Relaxed structures from a DFT study of SiCl2F adsorbed on Si-terminated NiSi2(111)

They can include metastable forms and reference structures, such as a clean host or a free molecule. Learned potentials proposed many of the starting structures, and made any amorphous part.

A slab (Cl2FNi36Si73), relaxed in rev-vdW-DF2 with the first 54 atoms held:
112
Lattice="11.5344 0 0 -5.7672 9.9891 0 0 0 27.5" pbc="T T F"
Si 0 2.22 6
Si 3.845 2.22 6
Si 7.69 2.22 6
Si -1.922 5.55 6
Si 1.922 5.55 6
Si 5.767 5.55 6
Si -3.845 8.879 6
Si 0 8.879 6
Si 3.845 8.879 6
Ni 1.922 1.11 6.785
Ni 5.767 1.11 6.785
Ni 9.612 1.11 6.785
Ni 0 4.44 6.785
Ni 3.845 4.44 6.785
Ni 7.69 4.44 6.785
Ni -1.922 7.769 6.785
Ni 1.922 7.769 6.785
Ni 5.767 7.769 6.785
Si 0 0 7.57
Si 3.845 0 7.57
Si 7.69 0 7.57
Si -1.922 3.33 7.57
Si 1.922 3.33 7.57
Si 5.767 3.33 7.57
Si -3.845 6.659 7.57
Si 0 6.659 7.57
Si 3.845 6.659 7.57
Si 1.922 1.11 9.139
Si 5.767 1.11 9.139
Si 9.612 1.11 9.139
Si 0 4.44 9.139
Si 3.845 4.44 9.139
Si 7.69 4.44 9.139
Si -1.922 7.769 9.139
Si 1.922 7.769 9.139
Si 5.767 7.769 9.139
Ni 0 0 9.924
Ni 3.845 0 9.924
Ni 7.69 0 9.924
Ni -1.922 3.33 9.924
Ni 1.922 3.33 9.924
Ni 5.767 3.33 9.924
Ni -3.845 6.659 9.924
Ni 0 6.659 9.924
Ni 3.845 6.659 9.924
Si 0 2.22 10.709
Si 3.845 2.22 10.709
Si 7.69 2.22 10.709
Si -1.922 5.55 10.709
Si 1.922 5.55 10.709
Si 5.767 5.55 10.709
Si -3.845 8.879 10.709
Si 0 8.879 10.709
Si 3.845 8.879 10.709
Si -1.889 3.311 12.263
Si 1.957 3.31 12.273
Si 5.799 3.31 12.273
Si -3.812 6.641 12.274
Si 0.033 6.641 12.274
Si 3.878 6.64 12.275
Si -5.733 9.968 12.274
Si -1.889 9.969 12.277
Si 1.955 9.969 12.274
Ni 0.03 2.203 13.056
Ni 3.881 2.198 13.068
Ni 7.732 2.204 13.056
Ni -1.887 5.521 13.056
Ni 1.955 5.526 13.061
Ni 5.807 5.526 13.061
Ni -3.808 8.859 13.069
Ni 0.036 8.859 13.069
Ni 3.88 8.863 13.06
Si 1.954 1.092 13.834
Si 5.812 1.092 13.835
Si -1.884 7.74 13.836
Si 9.65 1.089 13.855
Si 0.037 4.417 13.856
Si 3.883 4.423 13.854
Si 7.729 4.418 13.856
Si 1.966 7.745 13.852
Si 5.801 7.744 13.853
Si 0.053 2.19 15.434
Si 7.746 2.189 15.434
Si -1.867 5.517 15.435
Si 1.974 5.514 15.446
Si 5.826 5.515 15.446
Si 3.901 8.852 15.443
Si 3.901 2.2 15.461
Si -3.8 8.841 15.464
Si 0.067 8.841 15.462
Ni 1.965 1.085 16.122
Ni 5.835 1.085 16.123
Ni -1.866 7.725 16.125
Ni 9.667 1.08 16.165
Ni 0.053 4.407 16.165
Ni 3.901 4.416 16.165
Ni 7.748 4.407 16.165
Ni 1.987 7.732 16.16
Ni 5.815 7.732 16.163
Si -1.868 3.298 16.869
Si 1.976 3.287 16.898
Si 5.823 3.287 16.898
Si -3.781 6.633 16.899
Si 0.046 6.633 16.897
Si 3.9 6.628 16.881
Si -5.705 9.964 16.897
Si -1.867 9.956 16.859
Si 1.969 9.963 16.895
Si 3.888 0.009 19.194
F 3.878 1.517 19.743
Cl -3.549 9.073 19.974
Cl -0.205 9.091 19.983

A slab (Cl2FNi36Si73), relaxed in rev-vdW-DF2 with the first 54 atoms held:
112
Lattice="11.5344 0 0 -5.7672 9.9891 0 0 0 27.5" pbc="T T F"
Si 0 2.22 6
Si 3.845 2.22 6
Si 7.69 2.22 6
Si -1.922 5.55 6
Si 1.922 5.55 6
Si 5.767 5.55 6
Si -3.845 8.879 6
Si 0 8.879 6
Si 3.845 8.879 6
Ni 1.922 1.11 6.785
Ni 5.767 1.11 6.785
Ni 9.612 1.11 6.785
Ni 0 4.44 6.785
Ni 3.845 4.44 6.785
Ni 7.69 4.44 6.785
Ni -1.922 7.769 6.785
Ni 1.922 7.769 6.785
Ni 5.767 7.769 6.785
Si 0 0 7.57
Si 3.845 0 7.57
Si 7.69 0 7.57
Si -1.922 3.33 7.57
Si 1.922 3.33 7.57
Si 5.767 3.33 7.57
Si -3.845 6.659 7.57
Si 0 6.659 7.57
Si 3.845 6.659 7.57
Si 1.922 1.11 9.139
Si 5.767 1.11 9.139
Si 9.612 1.11 9.139
Si 0 4.44 9.139
Si 3.845 4.44 9.139
Si 7.69 4.44 9.139
Si -1.922 7.769 9.139
Si 1.922 7.769 9.139
Si 5.767 7.769 9.139
Ni 0 0 9.924
Ni 3.845 0 9.924
Ni 7.69 0 9.924
Ni -1.922 3.33 9.924
Ni 1.922 3.33 9.924
Ni 5.767 3.33 9.924
Ni -3.845 6.659 9.924
Ni 0 6.659 9.924
Ni 3.845 6.659 9.924
Si 0 2.22 10.709
Si 3.845 2.22 10.709
Si 7.69 2.22 10.709
Si -1.922 5.55 10.709
Si 1.922 5.55 10.709
Si 5.767 5.55 10.709
Si -3.845 8.879 10.709
Si 0 8.879 10.709
Si 3.845 8.879 10.709
Si -1.888 3.31 12.278
Si 1.955 3.31 12.274
Si 5.802 3.309 12.274
Si -3.809 6.64 12.273
Si 0.033 6.64 12.274
Si 3.879 6.641 12.263
Si -5.733 9.971 12.274
Si -1.888 9.97 12.276
Si 1.956 9.971 12.274
Ni 0.036 2.2 13.069
Ni 3.881 2.204 13.06
Ni 7.727 2.2 13.069
Ni -1.886 5.528 13.068
Ni 1.965 5.534 13.056
Ni 5.798 5.533 13.056
Ni -3.812 8.856 13.061
Ni 0.04 8.856 13.061
Ni 3.881 8.852 13.057
Si 9.651 1.081 13.837
Si 0.046 4.422 13.835
Si 7.722 4.422 13.835
Si 1.966 1.085 13.852
Si 5.801 1.085 13.854
Si 3.884 4.419 13.855
Si 1.962 7.748 13.856
Si 5.805 7.747 13.856
Si -1.883 7.753 13.854
Si 3.902 2.193 15.444
Si 1.981 5.52 15.434
Si 5.822 5.52 15.434
Si -3.792 8.844 15.446
Si 0.06 8.845 15.446
Si 3.901 8.848 15.435
Si 0.068 2.182 15.462
Si 7.736 2.182 15.464
Si -1.865 5.53 15.461
Ni 9.669 1.066 16.126
Ni 0.07 4.415 16.123
Ni 7.734 4.416 16.123
Ni 1.988 1.073 16.16
Ni 5.816 1.073 16.163
Ni 3.902 4.411 16.165
Ni -1.865 7.746 16.165
Ni 1.981 7.737 16.165
Ni 5.822 7.737 16.165
Si -1.865 3.298 16.859
Si 1.971 3.304 16.895
Si 5.831 3.305 16.897
Si -3.79 6.617 16.899
Si 0.057 6.617 16.898
Si 3.901 6.628 16.869
Si -5.72 9.963 16.897
Si -1.867 9.958 16.881
Si 1.988 9.964 16.9
Si -1.863 3.342 19.195
F -1.85 4.851 19.741
Cl -0.197 2.414 19.977
Cl 7.995 2.44 19.984
